Relaxed structures: I4/m Hf5Te4(100) on Pmc21 AlInN2(100) [wurtzite (11-20)]

3 cells of Hf5Te4(100) on 4 of AlInN2(100), with [010] along [001]; the film is strained by +1.8% and +0.7% in the plane and −1.3% along its normal. The learned potential PET-MAD placed the film on the substrate, for up to three pairs of terminations. DFT then relaxed up to 6 Å on each side of the interface, with the rest of the substrate held and the rest of the film rigid, and the same atoms of each slab alone.

The interface (48 Al, 45 Hf, 48 In, 96 N and 36 Te atoms), relaxed in r2SCAN+rVV10:
273
Lattice="10.7364 0 0 0 11.5243 0 0 0 50.4" pbc="T T F"
N 1.823 2.096 6.767
N 7.192 2.096 6.767
N 4.508 3.668 6.766
N 9.876 3.668 6.766
N 1.823 7.858 6.767
N 7.192 7.858 6.767
N 4.508 9.431 6.766
N 9.876 9.431 6.766
Al 0.074 2.176 7.081
Al 5.442 2.176 7.081
Al 2.759 3.588 7.081
Al 8.127 3.588 7.081
Al 0.074 7.938 7.081
Al 5.442 7.938 7.081
Al 2.759 9.351 7.081
Al 8.127 9.351 7.081
In 2.658 0.975 8.351
In 8.027 0.975 8.351
In 5.342 4.79 8.352
In 10.71 4.79 8.352
In 2.658 6.738 8.351
In 8.027 6.738 8.351
In 5.342 10.552 8.352
In 10.71 10.552 8.352
N 4.833 1.093 8.473
N 10.201 1.093 8.473
N 2.15 4.671 8.474
N 7.518 4.671 8.474
N 4.833 6.856 8.473
N 10.201 6.856 8.473
N 2.15 10.434 8.474
N 7.518 10.434 8.474
Al 0.015 1.969 10.11
Al 5.384 1.969 10.11
N 1.902 2.084 10.062
N 7.27 2.084 10.062
N 4.587 3.679 10.061
N 9.955 3.679 10.061
Al 2.7 3.794 10.11
Al 8.068 3.794 10.11
Al 0.015 7.731 10.11
Al 5.384 7.731 10.11
N 1.902 7.846 10.062
N 7.27 7.846 10.062
N 4.587 9.441 10.061
N 9.955 9.441 10.061
Al 2.7 9.556 10.11
Al 8.068 9.556 10.11
In 2.688 1.014 11.723
In 8.056 1.014 11.723
N 4.87 1.093 11.723
N 10.238 1.093 11.723
In 0.004 4.748 11.723
N 2.185 4.669 11.723
In 5.372 4.748 11.723
N 7.554 4.669 11.723
In 2.688 6.776 11.723
In 8.056 6.776 11.723
N 4.87 6.855 11.723
N 10.238 6.855 11.723
N 2.185 10.431 11.723
N 7.554 10.431 11.723
In 0.004 10.511 11.723
In 5.372 10.511 11.723
Al 0.011 1.957 13.367
Al 5.379 1.957 13.367
N 1.888 2.109 13.367
N 7.256 2.109 13.367
N 4.572 3.653 13.367
N 9.94 3.653 13.367
Al 2.695 3.805 13.367
Al 8.063 3.805 13.367
Al 0.011 7.719 13.367
Al 5.379 7.719 13.367
N 1.888 7.871 13.367
N 7.256 7.871 13.367
N 4.572 9.415 13.367
N 9.94 9.415 13.367
Al 2.695 9.568 13.367
Al 8.063 9.568 13.367
In 2.688 1.014 15.011
In 8.056 1.014 15.011
N 4.87 1.093 15.011
N 10.238 1.093 15.011
In 0.004 4.748 15.011
N 2.185 4.669 15.011
In 5.372 4.748 15.011
N 7.554 4.669 15.011
In 2.688 6.776 15.011
In 8.056 6.776 15.011
N 4.87 6.855 15.011
N 10.238 6.855 15.011
N 2.185 10.431 15.011
N 7.554 10.431 15.011
In 0.004 10.511 15.011
In 5.372 10.511 15.011
Al 0.011 1.957 16.655
Al 5.379 1.957 16.655
N 1.888 2.109 16.655
N 7.256 2.109 16.655
N 4.572 3.653 16.655
N 9.94 3.653 16.655
Al 2.695 3.805 16.655
Al 8.063 3.805 16.655
Al 0.011 7.719 16.655
Al 5.379 7.719 16.655
N 1.888 7.871 16.655
N 7.256 7.871 16.655
N 4.572 9.415 16.655
N 9.94 9.415 16.655
Al 2.695 9.568 16.655
Al 8.063 9.568 16.655
In 2.688 1.014 18.299
In 8.056 1.014 18.299
N 4.87 1.093 18.299
N 10.238 1.093 18.299
In 0.004 4.748 18.299
N 2.185 4.669 18.299
In 5.372 4.748 18.299
N 7.554 4.669 18.299
In 2.688 6.776 18.299
In 8.056 6.776 18.299
N 4.87 6.855 18.299
N 10.238 6.855 18.299
N 2.185 10.431 18.299
N 7.554 10.431 18.299
In 0.004 10.511 18.299
In 5.372 10.511 18.299
Al 0.011 1.957 19.943
Al 5.379 1.957 19.943
N 1.888 2.109 19.943
N 7.256 2.109 19.943
N 4.572 3.653 19.943
N 9.94 3.653 19.943
Al 2.695 3.805 19.943
Al 8.063 3.805 19.943
Al 0.011 7.719 19.943
Al 5.379 7.719 19.943
N 1.888 7.871 19.943
N 7.256 7.871 19.943
N 4.572 9.415 19.943
N 9.94 9.415 19.943
Al 2.695 9.568 19.943
Al 8.063 9.568 19.943
N 2.164 4.678 21.509
N 4.828 6.825 21.541
N 7.511 10.47 21.497
In 2.67 0.997 21.568
N 4.843 1.101 21.556
N 10.231 1.08 21.576
In 5.362 4.739 21.583
N 7.548 4.667 21.565
In 2.628 6.783 21.602
In 8.067 6.755 21.579
N 2.174 10.421 21.6
In 5.359 10.539 21.55
In 10.722 10.508 21.636
In 8.046 1.04 21.655
In 10.73 4.74 21.669
N 10.245 6.88 21.676
N 4.598 9.347 23.138
Al 7.929 9.592 23.102
Al 10.732 1.887 23.227
Al 5.387 1.965 23.176
Al 2.611 3.82 23.161
Al 8.068 3.805 23.228
Al 5.373 7.662 23.175
N 7.244 7.852 23.231
Al 2.732 9.562 23.227
N 1.886 2.07 23.251
N 7.235 2.147 23.277
N 4.51 3.639 23.267
N 9.927 3.591 23.278
Al 10.685 7.838 23.333
N 1.821 7.939 23.312
N 9.819 9.484 23.251
N 1.853 4.789 24.499
In 2.769 6.629 24.679
N 7.419 10.545 24.652
In 2.902 1.068 24.801
N 5.029 1.059 24.787
In 5.464 4.804 24.757
N 7.542 4.765 24.762
N 4.842 6.802 24.76
In 5.268 10.454 24.815
N 10.328 1.037 24.885
In 8.016 6.775 24.883
N 2.785 10.464 24.92
In 10.63 4.282 25.187
N 10.052 7.394 25.23
In 9.592 10.324 25.208
In 7.384 1.23 25.281
Hf 10.006 1.202 26.745
Te 1.977 9.953 26.831
Hf 10.401 8.066 27.066
Te 2.015 2.37 27.176
Te 1.756 6.162 27.282
Hf 10.577 4.188 28.127
Hf 2.962 0.214 28.809
Hf 3.013 8.181 28.82
Hf 2.946 4.285 29.003
Te 8.948 6.338 29.145
Te 9.02 10.003 29.152
Te 8.863 2.343 29.448
Hf 1.048 9.961 30.042
Hf 1.111 2.276 30.069
Hf 1.081 6.237 30.121
Te 4.241 2.266 30.52
Te 4.249 6.224 30.575
Te 4.231 9.99 30.606
Hf 9.807 0.377 31.385
Hf 9.803 8.091 31.394
Hf 9.808 4.278 31.455
Hf 2.531 0.412 32.002
Hf 2.599 4.239 32.026
Hf 2.543 8.086 32.031
Te 7.038 0.39 32.266
Te 7.042 4.247 32.262
Te 7.042 8.086 32.263
Te 0.574 2.333 33.05
Te 0.574 6.174 33.05
Te 0.574 10.015 33.05
Hf 5.104 2.329 33.292
Hf 5.104 6.17 33.292
Hf 5.104 10.012 33.292
Hf 8.505 2.316 33.886
Hf 8.505 6.157 33.886
Hf 8.505 9.998 33.886
Te 3.467 0.406 34.74
Te 3.467 4.247 34.74
Te 3.467 8.089 34.74
Hf 6.489 0.401 35.288
Hf 6.489 4.243 35.288
Hf 6.489 8.084 35.288
Te 9.506 0.395 35.837
Te 9.506 4.236 35.837
Te 9.506 8.077 35.837
Hf 4.469 2.326 36.689
Hf 4.469 6.167 36.689
Hf 4.469 10.009 36.689
Hf 7.874 2.316 37.279
Hf 7.874 6.157 37.279
Hf 7.874 9.998 37.279
Te 1.665 2.313 37.524
Te 1.665 6.154 37.524
Te 1.665 9.996 37.524
Te 5.939 0.4 38.294
Te 5.939 4.242 38.294
Te 5.939 8.083 38.294
Hf 10.428 0.395 38.569
Hf 10.428 4.236 38.569
Hf 10.428 8.078 38.569
Hf 3.166 0.395 39.16
Hf 3.166 4.237 39.16
Hf 3.166 8.078 39.16
Te 8.755 2.315 40.056
Te 8.755 6.157 40.056
Te 8.755 9.998 40.056
Hf 1.117 2.317 40.5
Hf 1.117 6.158 40.5
Hf 1.117 9.999 40.5
Te 4.13 2.317 41.18
Te 4.13 6.158 41.18
Te 4.13 10 41.18
Hf 10.045 0.397 41.804
Hf 10.045 4.239 41.804
Hf 10.045 8.08 41.804
Hf 2.325 0.396 42.383
Hf 2.325 4.237 42.383
Hf 2.325 8.079 42.383
Te 0.539 2.316 43.619
Te 0.539 6.158 43.619
Te 0.539 9.999 43.619

The strained slab of I4/m Hf5Te4(100) alone (45 Hf and 36 Te atoms), relaxed in r2SCAN+rVV10:
81
Lattice="10.7364 0 0 0 11.5243 0 0 0 30.24" pbc="T T F"
Te 1.703 2.273 6.827
Te 1.704 6.115 6.827
Te 1.703 9.956 6.827
Hf 10.65 0.352 8.045
Hf 10.65 4.194 8.045
Hf 10.65 8.035 8.045
Hf 2.938 0.353 8.645
Hf 2.937 4.194 8.645
Hf 2.938 8.036 8.645
Te 8.842 2.273 9.243
Te 8.841 6.114 9.243
Te 8.842 9.956 9.243
Hf 1.139 2.273 9.916
Hf 1.139 6.115 9.916
Hf 1.139 9.956 9.916
Te 4.242 2.274 10.36
Te 4.242 6.115 10.36
Te 4.242 9.957 10.36
Hf 9.786 0.352 11.267
Hf 9.786 4.194 11.267
Hf 9.786 8.035 11.267
Hf 2.56 0.353 11.825
Hf 2.559 4.195 11.825
Hf 2.56 8.036 11.825
Te 7.033 0.345 12.113
Te 7.033 4.187 12.113
Te 7.033 8.028 12.113
Te 0.566 2.276 12.883
Te 0.566 6.118 12.883
Te 0.566 9.959 12.883
Hf 5.095 2.272 13.125
Hf 5.095 6.114 13.125
Hf 5.095 9.955 13.125
Hf 8.497 2.259 13.719
Hf 8.497 6.101 13.719
Hf 8.497 9.942 13.719
Te 3.459 0.35 14.573
Te 3.459 4.191 14.573
Te 3.459 8.032 14.573
Hf 6.48 0.345 15.12
Hf 6.48 4.186 15.12
Hf 6.48 8.028 15.12
Te 9.497 0.338 15.67
Te 9.497 4.18 15.67
Te 9.497 8.021 15.67
Hf 4.461 2.27 16.522
Hf 4.461 6.111 16.522
Hf 4.461 9.953 16.522
Hf 7.866 2.259 17.111
Hf 7.866 6.101 17.111
Hf 7.866 9.942 17.111
Te 1.656 2.256 17.357
Te 1.656 6.098 17.357
Te 1.656 9.939 17.357
Te 5.931 0.344 18.127
Te 5.931 4.185 18.127
Te 5.931 8.027 18.127
Hf 10.419 0.338 18.402
Hf 10.419 4.18 18.402
Hf 10.419 8.021 18.402
Hf 3.157 0.339 18.993
Hf 3.157 4.18 18.993
Hf 3.157 8.022 18.993
Te 8.747 2.259 19.889
Te 8.747 6.1 19.889
Te 8.747 9.942 19.889
Hf 1.109 2.26 20.333
Hf 1.109 6.102 20.333
Hf 1.109 9.943 20.333
Te 4.121 2.26 21.013
Te 4.121 6.102 21.013
Te 4.121 9.943 21.013
Hf 10.037 0.341 21.637
Hf 10.037 4.182 21.637
Hf 10.037 8.024 21.637
Hf 2.317 0.34 22.216
Hf 2.317 4.181 22.216
Hf 2.317 8.023 22.216
Te 0.53 2.26 23.452
Te 0.53 6.101 23.452
Te 0.53 9.943 23.452

The interface (48 Al, 45 Hf, 48 In, 96 N and 36 Te atoms), relaxed in r2SCAN+rVV10:
273
Lattice="10.7364 0 0 0 11.5243 0 0 0 50.4" pbc="T T F"
N 4.811 1.071 6.949
N 10.179 1.071 6.949
N 4.811 6.833 6.949
N 10.179 6.833 6.949
In 2.756 0.914 6.991
In 8.124 0.914 6.991
N 2.125 4.695 6.952
N 7.493 4.695 6.952
In 0.07 4.851 6.989
In 5.438 4.851 6.989
In 2.756 6.677 6.991
In 8.124 6.677 6.991
N 2.125 10.457 6.952
N 7.493 10.457 6.952
In 0.07 10.613 6.989
In 5.438 10.613 6.989
Al 5.357 1.952 8.511
Al 10.725 1.952 8.511
N 1.869 2.113 8.495
N 7.238 2.113 8.495
N 4.555 3.653 8.494
N 9.923 3.653 8.494
Al 2.674 3.813 8.511
Al 8.042 3.813 8.511
Al 5.357 7.714 8.511
Al 10.725 7.714 8.511
N 1.869 7.875 8.495
N 7.238 7.875 8.495
N 4.555 9.415 8.494
N 9.923 9.415 8.494
Al 2.674 9.576 8.511
Al 8.042 9.576 8.511
In 2.675 1.01 10.174
In 8.043 1.01 10.174
N 4.859 1.095 10.177
N 10.227 1.095 10.177
N 2.175 4.669 10.179
N 7.544 4.669 10.179
In 5.359 4.753 10.175
In 10.727 4.753 10.175
In 2.675 6.772 10.174
In 8.043 6.772 10.174
N 4.859 6.857 10.177
N 10.227 6.857 10.177
N 2.175 10.431 10.179
N 7.544 10.431 10.179
In 5.359 10.515 10.175
In 10.727 10.515 10.175
Al 0.011 1.957 11.81
Al 5.379 1.957 11.81
N 1.888 2.109 11.81
N 7.256 2.109 11.81
N 4.572 3.653 11.81
N 9.94 3.653 11.81
Al 2.695 3.805 11.81
Al 8.063 3.805 11.81
Al 0.011 7.719 11.81
Al 5.379 7.719 11.81
N 1.888 7.871 11.81
N 7.256 7.871 11.81
N 4.572 9.415 11.81
N 9.94 9.415 11.81
Al 2.695 9.568 11.81
Al 8.063 9.568 11.81
In 2.688 1.014 13.454
In 8.056 1.014 13.454
N 4.87 1.093 13.454
N 10.238 1.093 13.454
In 0.004 4.748 13.454
N 2.185 4.669 13.454
In 5.372 4.748 13.454
N 7.554 4.669 13.454
In 2.688 6.776 13.454
In 8.056 6.776 13.454
N 4.87 6.855 13.454
N 10.238 6.855 13.454
N 2.185 10.431 13.454
N 7.554 10.431 13.454
In 0.004 10.511 13.454
In 5.372 10.511 13.454
Al 0.011 1.957 15.098
Al 5.379 1.957 15.098
N 1.888 2.109 15.098
N 7.256 2.109 15.098
N 4.572 3.653 15.098
N 9.94 3.653 15.098
Al 2.695 3.805 15.098
Al 8.063 3.805 15.098
Al 0.011 7.719 15.098
Al 5.379 7.719 15.098
N 1.888 7.871 15.098
N 7.256 7.871 15.098
N 4.572 9.415 15.098
N 9.94 9.415 15.098
Al 2.695 9.568 15.098
Al 8.063 9.568 15.098
In 2.688 1.014 16.742
In 8.056 1.014 16.742
N 4.87 1.093 16.742
N 10.238 1.093 16.742
In 0.004 4.748 16.742
N 2.185 4.669 16.742
In 5.372 4.748 16.742
N 7.554 4.669 16.742
In 2.688 6.776 16.742
In 8.056 6.776 16.742
N 4.87 6.855 16.742
N 10.238 6.855 16.742
N 2.185 10.431 16.742
N 7.554 10.431 16.742
In 0.004 10.511 16.742
In 5.372 10.511 16.742
Al 0.011 1.957 18.386
Al 5.379 1.957 18.386
N 1.888 2.109 18.386
N 7.256 2.109 18.386
N 4.572 3.653 18.386
N 9.94 3.653 18.386
Al 2.695 3.805 18.386
Al 8.063 3.805 18.386
Al 0.011 7.719 18.386
Al 5.379 7.719 18.386
N 1.888 7.871 18.386
N 7.256 7.871 18.386
N 4.572 9.415 18.386
N 9.94 9.415 18.386
Al 2.695 9.568 18.386
Al 8.063 9.568 18.386
In 2.688 1.014 20.03
In 8.056 1.014 20.03
N 4.87 1.093 20.03
N 10.238 1.093 20.03
In 0.004 4.748 20.03
N 2.185 4.669 20.03
In 5.372 4.748 20.03
N 7.554 4.669 20.03
In 2.688 6.776 20.03
In 8.056 6.776 20.03
N 4.87 6.855 20.03
N 10.238 6.855 20.03
N 2.185 10.431 20.03
N 7.554 10.431 20.03
In 0.004 10.511 20.03
In 5.372 10.511 20.03
Al 0.004 1.946 21.638
N 9.936 3.638 21.622
Al 2.712 3.781 21.633
Al 8.065 3.793 21.643
Al 0.005 7.727 21.618
Al 5.381 7.749 21.647
N 9.933 9.416 21.649
Al 2.699 9.56 21.644
Al 5.394 1.969 21.671
N 1.901 2.08 21.703
N 4.594 3.671 21.698
N 1.894 7.857 21.688
N 7.264 7.859 21.732
N 4.582 9.454 21.707
Al 8.054 9.572 21.689
N 7.28 2.072 21.771
N 10.197 1.027 23.235
N 2.182 4.672 23.249
N 7.492 4.729 23.231
N 10.2 6.782 23.201
In 0.023 4.739 23.268
N 4.842 6.884 23.284
N 2.152 10.428 23.285
N 7.474 10.425 23.339
In 10.697 10.503 23.341
In 2.674 0.978 23.413
N 4.875 1.144 23.359
In 5.334 4.809 23.394
In 2.667 6.742 23.379
In 8.043 6.818 23.45
In 5.328 10.564 23.434
In 8.024 0.99 23.524
Al 0.068 7.817 24.6
Al 0.086 2.034 24.688
N 9.889 3.542 24.686
Al 2.735 3.62 24.688
Al 8.133 3.759 24.654
Al 5.38 7.909 24.729
Al 2.736 9.344 24.689
N 9.753 9.255 24.716
Al 5.381 2.247 24.778
N 1.855 2.098 25.006
N 4.48 3.761 25.04
N 1.811 7.835 24.987
N 4.487 9.423 25.023
Al 7.954 9.575 25.033
N 7.131 7.739 25.244
N 7.135 2.331 25.3
Te 9.628 0.999 26.936
Te 9.211 5.063 26.959
Te 9.858 8.877 27.214
Hf 7.473 7.437 27.37
Hf 7.436 2.76 27.474
Hf 7.632 10.655 27.89
Hf 10.543 3.159 28.708
Te 5.951 5.041 28.819
Hf 10.649 6.743 28.775
Hf 0.004 10.825 28.88
Te 5.796 1.136 29.154
Te 5.819 8.796 29.265
Hf 8.784 1.165 29.928
Hf 8.696 4.977 29.919
Hf 8.818 8.802 29.991
Te 1.202 1.246 30.464
Te 1.165 4.94 30.497
Te 1.196 8.779 30.463
Hf 6.759 3.061 31.235
Hf 6.761 6.857 31.247
Hf 6.762 10.769 31.289
Hf 10.194 3.056 31.911
Hf 10.223 6.887 31.905
Hf 10.262 10.778 31.902
Te 4.008 3.061 32.142
Te 3.998 6.883 32.145
Te 3.998 10.74 32.148
Te 8.261 1.143 32.932
Te 8.261 4.984 32.932
Te 8.261 8.826 32.932
Hf 2.054 1.139 33.174
Hf 2.054 4.981 33.174
Hf 2.054 8.822 33.174
Hf 5.456 1.126 33.768
Hf 5.456 4.967 33.768
Hf 5.456 8.809 33.768
Te 0.418 3.058 34.622
Te 0.418 6.899 34.622
Te 0.418 10.741 34.622
Hf 3.439 3.053 35.169
Hf 3.439 6.894 35.169
Hf 3.439 10.736 35.169
Te 6.457 3.046 35.719
Te 6.457 6.888 35.719
Te 6.457 10.729 35.719
Hf 1.42 1.136 36.571
Hf 1.42 4.978 36.571
Hf 1.42 8.819 36.571
Hf 4.825 1.126 37.16
Hf 4.825 4.967 37.16
Hf 4.825 8.809 37.16
Te 9.352 1.123 37.406
Te 9.352 4.965 37.406
Te 9.352 8.806 37.406
Te 2.89 3.052 38.176
Te 2.89 6.893 38.176
Te 2.89 10.735 38.176
Hf 7.378 3.046 38.451
Hf 7.378 6.888 38.451
Hf 7.378 10.729 38.451
Hf 0.117 3.047 39.042
Hf 0.117 6.888 39.042
Hf 0.117 10.73 39.042
Te 5.706 1.125 39.938
Te 5.706 4.967 39.938
Te 5.706 8.808 39.938
Hf 8.804 1.127 40.382
Hf 8.804 4.968 40.382
Hf 8.804 8.81 40.382
Te 1.08 1.127 41.062
Te 1.08 4.969 41.062
Te 1.08 8.81 41.062
Hf 6.996 3.049 41.686
Hf 6.996 6.89 41.686
Hf 6.996 10.732 41.686
Hf 10.012 3.048 42.265
Hf 10.012 6.889 42.265
Hf 10.012 10.731 42.265
Te 8.226 1.127 43.501
Te 8.226 4.968 43.501
Te 8.226 8.809 43.501
